Relaxed point defects in Cs2K2PdTe2Cl2 (Pbam)

Each is one defect in a periodic cell, named by the atoms that it adds and removes. Nearby atoms may have rearranged, and its site needn't be the most stable one. Unless it was free, the lattice is the bulk crystal's, which may come from another functional.

One interstitial H atom (Cl16Cs16HK16Pd8Te16, charge +1), loosely relaxed in r2SCAN+rVV10:
73
Lattice="-7.9542 0 8.0126 -7.9542 0 -8.0126 0 -18.5774 0" pbc="T T T"
Te -6.214 -18.185 -6.011
Cl -9.517 -14.025 -6.008
H -6.17 -7.474 -6.009
Cl -6.434 -4.693 -6.011
Te -9.61 -0.354 -6.013
Pd -7.914 -18.559 -4.011
Cs -11.483 -16.252 -4.013
K -7.441 -15.406 -4.017
K -11.482 -12.452 -4.014
Pd -4.011 -9.252 -4.02
Cs -8.486 -6.908 -3.956
K -8.439 -3.138 -4.017
Cs -4.386 -2.283 -4.004
Cs -7.655 -11.666 -3.943
K -4.445 -6.054 -3.934
Te -6.232 -18.175 -2.002
Cl -9.5 -14.024 -2.019
Cl -13.494 -13.765 -1.997
Cl -5.54 -13.765 -2.004
Te -10.283 -9.599 -1.965
Te -2.33 -9.597 -2.043
Te -13.647 -8.892 -1.995
Te -5.692 -8.895 -2.014
Cl -10.387 -4.737 -2.015
Cl -2.432 -4.738 -1.991
Cl -6.418 -4.501 -2.008
Te -9.615 -0.35 -2.014
Cs -15.61 -11.666 -0.063
Cs -0.532 -6.908 -0.051
K -12.4 -6.054 -0.076
Pd -15.866 -18.558 0.002
Pd -7.929 -18.551 -0.003
Cs -11.474 -16.257 -0.007
Cs -3.528 -16.252 0.006
K -15.396 -15.406 0.013
K -7.452 -15.393 -0.002
K -11.426 -12.483 -0.025
K -3.524 -12.449 0.007
Cs -7.532 -11.61 0.015
Pd -11.965 -9.25 0.012
Pd -3.988 -9.248 -0.004
Cs -8.364 -6.908 0.018
K -4.501 -6.062 0.014
K -8.447 -3.127 0.002
K -0.484 -3.137 0.009
Cs -12.34 -2.282 -0.003
Cs -4.395 -2.277 0.008
Te -6.243 -18.166 2.002
Cl -9.508 -14.028 2.004
Cl -5.544 -13.764 2
Cl -13.532 -13.628 2.002
Te -10.237 -9.646 2.003
Te -2.292 -9.607 2.004
Te -13.661 -9.088 2.004
Te -5.677 -8.904 2.004
Cl -10.412 -4.776 2.001
Cl -2.446 -4.753 2.002
Cl -6.43 -4.5 2.004
Te -9.622 -0.344 2.003
Pd -7.928 -18.549 4.008
Cs -11.474 -16.257 4.013
K -7.449 -15.392 4.009
K -11.428 -12.485 4.033
Cs -7.532 -11.61 3.992
Pd -3.989 -9.255 4.011
Cs -8.365 -6.908 3.989
K -4.499 -6.064 3.99
K -8.447 -3.127 4.004
Cs -4.394 -2.278 3.997
Te -6.231 -18.171 6.007
Cl -9.498 -14.023 6.023
Cl -6.418 -4.501 6.01
Te -9.613 -0.35 6.021

One interstitial H atom (Cl16Cs16HK16Pd8Te16, charge -1), loosely relaxed in r2SCAN+rVV10:
73
Lattice="-7.9542 0 8.0126 -7.9542 0 -8.0126 0 -18.5774 0" pbc="T T T"
Cl -6.502 -4.596 -6.061
Te -9.518 -0.397 -6.069
Cl -9.431 -14.098 -5.951
Te -5.816 -18.069 -5.53
Cs -11.462 -16.358 -4.098
Cs -4.495 -2.516 -4.061
Pd -7.876 -18.573 -4.011
Cs -7.49 -11.647 -3.96
Pd -11.915 -9.323 -3.955
Pd -3.954 -9.323 -3.956
Cs -8.4 -6.986 -3.969
K -4.513 -6.162 -4.001
K -8.49 -3.172 -4.04
K -7.35 -15.412 -3.912
K -11.379 -12.528 -3.946
Te -9.7 -0.434 -2.11
Te -6.254 -18.231 -1.968
Cl -9.443 -14.072 -1.96
Te -10.217 -9.699 -1.956
Te -5.655 -8.952 -1.958
Cl -10.407 -4.852 -2.022
Cl -2.453 -4.915 -1.997
Cl -6.476 -4.601 -1.997
Cl -13.427 -13.838 -1.94
Cl -5.455 -13.776 -1.938
Te -2.264 -9.702 -1.948
Te -13.602 -8.933 -1.947
Cs -3.474 -16.395 -0.06
Cs -11.517 -16.312 -0.08
K -0.614 -3.2 -0.074
Pd -8.038 -0.032 -0.075
K -7.403 -15.447 0.029
K -11.377 -12.496 0.045
Pd -3.963 -9.329 0.049
Cs -8.385 -6.984 0.036
Cs -0.428 -7.004 0.047
K -12.45 -6.086 -0.009
K -4.509 -6.135 0.013
K -8.56 -3.18 -0.033
Cs -4.429 -2.304 -0.018
Cs -12.669 -2.113 0.001
K -3.403 -12.528 0.074
Cs -15.428 -11.703 0.053
Cs -7.477 -11.645 0.054
Pd -11.902 -9.304 0.052
K -15.331 -15.664 0.196
H -14.949 -18.426 0.669
Te -6.357 -18.227 1.935
Te -9.801 -0.426 1.854
Cl -9.386 -13.996 2.015
Cl -13.419 -13.751 2.05
Te -13.6 -8.944 2.049
Cl -10.399 -4.889 2.014
Cl -2.464 -4.838 2.003
Cl -6.455 -4.556 1.98
Cl -5.466 -13.81 2.051
Te -10.21 -9.686 2.055
Te -2.27 -9.711 2.052
Te -5.651 -8.936 2.053
Cs -4.436 -2.312 3.939
Pd -8.141 -0.032 3.859
Cs -11.234 -16.112 4.047
K -7.377 -15.414 4.047
K -4.512 -6.118 4.01
K -8.505 -3.186 3.963
K -11.367 -12.482 4.07
Cs -7.473 -11.636 4.069
Cs -8.38 -6.988 4.052
Te -10.013 -0.537 5.705
Te -6.396 -18.231 5.812
Cl -6.455 -4.541 5.987
Cl -9.359 -14.031 6.12
Pd -8.218 -0.103 7.666

One interstitial H atom (Cl16Cs16HK16Pd8Te16, atomic moments summing to 0.6 μB), loosely relaxed in r2SCAN+rVV10:
73
Lattice="-7.9542 0 8.0126 -7.9542 0 -8.0126 0 -18.5774 0" pbc="T T T"
Te -9.602 -0.399 -6.066
Cl -9.444 -14.11 -5.974
Cl -6.471 -4.548 -6.042
Te -5.96 -18.161 -5.592
Cs -11.484 -16.311 -4.07
K -11.386 -12.505 -3.961
Cs -7.494 -11.627 -3.964
Pd -11.916 -9.325 -3.965
Pd -3.963 -9.325 -3.967
Cs -8.41 -7 -3.974
K -4.51 -6.18 -4.011
K -8.494 -3.202 -4.024
Cs -4.416 -2.521 -4.005
Pd -7.953 -0.018 -4.008
K -7.405 -15.388 -3.918
Te -9.717 -0.411 -2.076
Te -6.279 -18.253 -1.991
Cl -9.463 -14.086 -1.966
Cl -13.433 -13.852 -1.956
Cl -5.461 -13.814 -1.957
Te -10.222 -9.696 -1.963
Te -2.268 -9.702 -1.963
Te -13.61 -8.94 -1.964
Te -5.659 -8.95 -1.965
Cl -2.462 -4.855 -2.004
Cl -10.437 -4.79 -2.008
Cl -6.464 -4.577 -2.003
Cs -11.506 -16.269 -0.06
Pd -8.043 -0.026 -0.058
Cs -3.533 -16.32 -0.026
K -7.415 -15.425 0.026
K -11.394 -12.479 0.037
Cs -15.436 -11.657 0.045
Cs -7.482 -11.629 0.046
Pd -11.915 -9.313 0.039
Pd -3.964 -9.33 0.039
Cs -8.397 -6.997 0.03
Cs -0.439 -7.013 0.036
K -4.504 -6.157 0.005
K -12.459 -6.127 -0.006
K -8.522 -3.2 -0.025
K -0.59 -3.218 -0.045
Cs -4.455 -2.351 -0.01
Cs -12.514 -2.28 -0.037
K -15.364 -15.525 0.095
K -3.414 -12.502 0.051
H -14.719 -18.463 0.72
Te -6.35 -18.243 1.941
Te -9.767 -0.41 1.903
Cl -9.423 -14.038 2.012
Cl -13.424 -13.831 2.042
Cl -5.462 -13.839 2.033
Te -10.221 -9.688 2.042
Te -2.271 -9.707 2.043
Te -13.61 -8.943 2.04
Te -5.652 -8.94 2.043
Cl -10.419 -4.826 2.002
Cl -2.47 -4.811 1.999
Cl -6.452 -4.551 1.982
Cs -4.429 -2.349 3.938
Pd -8.092 -0.025 3.896
Cs -11.314 -16.132 4.038
K -7.389 -15.404 4.025
Cs -8.391 -7.003 4.038
K -4.51 -6.14 4.009
K -8.476 -3.202 3.972
K -11.383 -12.464 4.05
Cs -7.476 -11.625 4.055
Te -9.865 -0.462 5.82
Te -6.344 -18.245 5.853
Cl -6.453 -4.538 5.995
Cl -9.4 -14.071 6.084
Pd -8.1 -0.053 7.766
